Relaxed structures: PtTl on amorphous SiO2

The learned potential PET-MAD made the oxide and the electrode by melting and quenching. DFT then relaxed the atoms toward forces of 0.1 eV/Å.

A periodic stack of oxide and electrode (O68Pt28Si34Tl27), relaxed in r2SCAN:
157
Lattice="10.5 0 0 0 10.5 0 0 0 26.9315" pbc="T T T"
O 6.53 6.863 0.019
O 4.85 4.796 0.288
Si 3.181 7.927 0.412
Si 4.756 3.232 0.684
O 8.958 3.389 0.746
O 6.287 2.716 0.78
Si 10.373 4.198 0.88
Si 5.497 6.102 0.993
O 1.175 3.263 1.128
O 7.035 9.209 1.204
O 4.29 7.134 1.281
O 2.519 9.022 1.38
Si 7.725 2.661 1.533
O 8.106 1.109 1.674
O 2.054 1.013 2.028
O 3.796 3.073 1.986
Si 2.237 2.607 2.159
O 10.188 5.177 2.151
O 6.333 5.648 2.301
Si 7.791 10.152 2.274
O 9.195 9.468 2.637
Si 2.338 10.036 2.608
O 7.464 3.349 2.986
Si 6.997 4.809 3.521
O 1.15 9.477 3.53
O 1.89 3.105 3.647
Si 9.925 5.732 3.638
O 10.229 7.294 3.636
O 3.619 10.157 3.6
O 6.863 10.306 3.583
Si 10.184 8.875 3.754
O 8.362 5.516 4.064
O 4.543 7.026 4.272
O 10.316 1.28 4.719
O 5.834 4.697 4.664
O 0.495 5.083 4.671
Si 1.744 4.089 4.909
Si 4.579 5.616 5.145
O 3.165 4.829 5.192
O 9.66 9.271 5.242
Si 6.563 10.295 5.166
Si 3.695 10.416 5.203
O 5.168 0.592 5.468
Si 4.892 7.896 5.644
O 6.29 8.736 5.612
O 2.429 0.779 5.699
Si 9.456 0.295 5.76
O 7.848 0.474 5.926
Si 0.996 1.513 5.884
O 3.719 8.971 5.966
O 1.319 3.082 6.117
O 4.909 6.495 6.531
O 0.001 0.736 6.983
Tl 8.678 4.014 7.204
Tl 5.579 3.336 8.69
Tl 8.914 7.438 8.738
Tl 1.525 2.829 9.224
Pt 10.235 5.097 9.21
Tl 8.396 0.881 9.456
Tl 2.2 6.307 9.457
Pt 7.632 4.882 9.908
Tl 5.677 6.813 10.076
Tl 1.599 9.808 10.262
Pt 9.473 3.123 10.828
Pt 6.696 2.437 11.167
Pt 3.806 8.227 11.443
Tl 5.605 10.334 11.353
Tl 9.051 8.797 11.611
Pt 1.049 4.69 11.687
Pt 1.186 1.802 11.819
Tl 3.911 2.674 11.816
Pt 3.611 5.462 11.792
Pt 1.297 7.311 12.073
Pt 6.213 4.998 12.206
Tl 8.984 5.647 12.349
Pt 9.104 1.091 12.404
Pt 3.188 0.142 12.745
Pt 0.66 9.883 13.109
Pt 7.239 10.2 13.574
Tl 5.422 7.152 13.868
Tl 6.949 2.881 13.969
Tl 0.231 3.166 14.041
Pt 4.409 4.339 14.157
Pt 1.983 5.595 14.174
Pt 8.078 7.755 14.218
Pt 2.834 8.224 14.155
Pt 0.215 7.65 14.596
Pt 4.908 9.952 14.736
Tl 3.031 1.702 14.992
Tl 9.507 10.199 15.278
Tl 8.951 5.718 15.787
Pt 6.833 0.948 15.934
Pt 2.656 4.115 16.329
Pt 5.285 3.342 16.434
Pt 4.719 5.986 16.474
Pt 8.046 3.343 16.64
Pt 3.737 8.554 16.672
Tl 1.608 6.7 16.828
Tl 6.64 8.243 16.827
Tl 0.239 3.097 17.195
Pt 4.433 0.621 17.252
Tl 1.701 10.287 17.469
Tl 8.5 0.249 18.256
Pt 6.407 2.051 18.453
Tl 6.715 4.98 18.567
Tl 3.634 2.989 18.8
Tl 4.019 7.019 19.048
O 10.152 7.207 19.69
Tl 5.238 10.407 19.893
O 0.537 1.758 20.334
O 0.044 4.527 20.467
O 1.281 9.541 20.634
Si 0.238 8.264 20.841
Si 10.06 6.022 20.876
Si 10.454 3.056 21.173
Si 1.199 0.575 21.281
O 8.92 2.731 21.484
O 9.404 8.925 21.485
O 8.594 5.898 21.577
O 2.558 1.317 21.834
O 0.586 6.952 21.818
O 6.359 2.545 22.13
O 3.406 6.671 22.303
O 6.229 7.027 22.292
O 8.036 0.362 22.395
Si 7.864 1.949 22.405
O 0.826 3.137 22.549
O 0.207 0.396 22.562
O 3.242 4.021 22.627
Si 9.361 9.997 22.683
Si 2.358 2.655 22.805
Si 7.542 6.188 22.781
Si 4.8 7.154 23.057
O 6.917 4.849 23.409
Si 3.2 5.45 23.42
Si 6.496 3.328 23.593
O 4.68 8.654 23.626
O 7.872 2.499 23.968
O 8.294 6.958 23.977
O 9.37 9.336 24.133
O 4.575 5.962 24.202
O 2.711 2.135 24.29
O 5.222 3.043 24.507
O 1.989 5.425 24.494
O 4.658 0.448 24.845
Si 9.272 7.895 24.848
Si 4.138 1.95 25.024
O 0.225 7.243 24.994
Si 4.869 9.371 25.059
O 6.371 9.127 25.595
Si 1.145 6.128 25.7
O 3.822 8.74 26.104
O 8.682 8.15 26.329
O 0.202 5.051 26.47
O 3.944 2.315 26.569
O 2.106 6.859 26.777
Si 7.147 8.345 26.778

A periodic stack of oxide and electrode (O68Pt28Si34Tl27), relaxed in r2SCAN:
157
Lattice="10.5 0 0 0 10.5 0 0 0 27.7836" pbc="T T T"
O 5.095 1.631 0.121
O 8.078 8.536 0.729
Si 9.46 7.688 0.882
O 3.072 0.343 1.146
Si 6.591 9.034 1.077
O 10.44 8.801 1.48
Si 5.659 1.466 1.623
O 6.44 0.053 1.725
O 9.684 6.366 1.827
O 6.146 7.88 2.094
O 6.28 2.895 2.184
O 0.899 0.484 2.291
O 1.837 6.187 2.397
O 4.007 4.527 2.461
Si 2.487 0.811 2.628
O 4.343 1.749 2.68
Si 10.416 9.819 2.714
Si 0.303 5.784 2.867
Si 4.902 3.304 3.034
O 0.28 4.169 3.022
Si 3.203 5.775 3.185
O 8.953 10.426 3.179
O 2.047 2.245 3.363
O 4.249 6.969 3.458
Si 5.771 7.502 3.587
O 3.024 10.183 3.698
Si 0.7 2.928 3.993
O 0.484 9.044 4.017
O 9.813 2.121 4.263
O 6.751 6.416 4.331
O 10.435 6.366 4.326
Si 8.854 0.839 4.545
O 5.968 8.852 4.471
O 5.115 3.575 4.587
O 2.704 5.358 4.644
O 7.304 1.232 4.957
Si 3.3 10.178 5.297
O 4.439 0.87 5.42
O 1.24 3.364 5.476
Si 0.39 9.466 5.575
O 9.601 10.466 5.72
Si 2.136 4.623 5.948
Si 7.085 6.267 5.939
Si 10.299 6.535 5.919
Si 5.981 1.104 5.963
O 1.799 10.208 5.978
O 4.032 8.912 6.065
Si 5.67 8.86 6.08
Si 5.113 3.846 6.193
O 8.699 6.184 6.234
O 0.096 8.076 6.367
O 6.218 5 6.469
O 1.005 5.631 6.621
O 3.567 4.186 6.694
O 6.406 7.56 6.693
O 5.776 2.481 6.814
O 6.273 10.209 6.768
Tl 9.424 0.06 8.944
Tl 9.195 4.215 8.868
Tl 4.017 0.737 9.185
Tl 1.262 2.247 9.342
Tl 0.526 7.201 9.831
Tl 6.285 5.545 9.966
Tl 7.275 2.05 10.159
Tl 8.109 8.115 10.605
Tl 3.318 4.379 10.908
Tl 3.281 8.688 10.86
Pt 0.601 4.571 11.008
Pt 0.911 10.261 11.102
Pt 4.809 2.205 11.442
Pt 8.395 4.226 11.662
Pt 10.213 2.179 11.783
Pt 8.675 10.479 11.812
Pt 4.706 6.655 12.057
Pt 2.055 6.513 12.209
Tl 5.94 0.033 12.47
Pt 9.896 6.517 12.479
Pt 7.3 6.477 12.687
Tl 2.354 1.3 12.769
Pt 5.74 4.31 12.837
Tl 0.99 8.731 13.57
Pt 10.422 4.148 13.692
Pt 8.665 8.558 13.809
Pt 5.987 8.377 13.975
Pt 4.227 2.549 14.202
Tl 7.7 3.123 14.239
Tl 9.626 0.701 14.309
Pt 3.402 7.522 14.296
Tl 2.628 4.841 14.513
Pt 4.048 10.204 14.594
Pt 5.593 5.922 14.949
Pt 1.401 2.452 15.208
Tl 9.834 6.372 15.355
Pt 1.584 10.349 15.816
Tl 6.51 10.309 16.235
Pt 7.472 7.706 16.348
Pt 9.8 3.741 16.35
Pt 5.103 3.768 16.471
Pt 1.816 7.736 16.497
Pt 4.68 8.049 16.534
Pt 7.475 4.979 16.656
Tl 3.591 1.556 16.817
Pt 7.437 2.267 16.895
Pt 10.001 1.123 16.997
Tl 9.868 8.874 17.352
Tl 3.209 5.586 17.547
Tl 1.126 2.953 18.431
Tl 3.095 9.419 18.504
Tl 6.052 6.7 18.563
Tl 9.355 5.462 18.767
Tl 5.93 3.35 19.145
Tl 8.437 1.082 19.315
O 9.397 8.786 20.452
O 1.756 7.962 21.012
O 7.372 7.279 21.33
Si 0.343 8.704 21.311
O 0.746 10.27 21.428
O 4.576 7.806 21.519
O 3.023 5.778 21.694
Si 8.533 8.322 21.803
Si 3.011 7.385 21.879
O 5.59 5.376 22.004
Si 5.921 6.977 22.036
O 1.33 2.154 22.332
O 9.998 7.971 22.544
O 3.61 3.475 22.625
Si 4.127 4.997 22.609
Si 0.844 0.671 22.744
O 7.762 9.281 22.889
Si 2.152 3.176 23.286
O 2.748 7.708 23.456
O 1.291 4.525 23.622
O 6.144 7.402 23.589
O 9.998 0.611 23.709
O 1.747 10.419 23.912
O 4.123 5.604 24.125
Si 7.045 8.6 24.203
O 2.416 2.46 24.7
Si 3.301 6.869 24.749
O 10.157 6.202 24.908
Si 0.434 10.453 24.922
O 6.04 9.557 25.041
Si 0.916 5.189 25.078
O 8.176 7.96 25.168
O 0.052 8.982 25.436
O 2.109 6.17 25.597
Si 9.688 7.601 25.618
O 4.116 7.857 25.726
O 0.588 1.101 26.072
Si 1.531 2.447 26.054
O 0.749 3.891 26.091
Si 4.893 9.211 26.158
O 3.827 10.424 26.383
O 2.616 2.244 27.226
O 9.809 7.222 27.177
Si 3.615 1.017 27.573
O 5.652 8.969 27.561
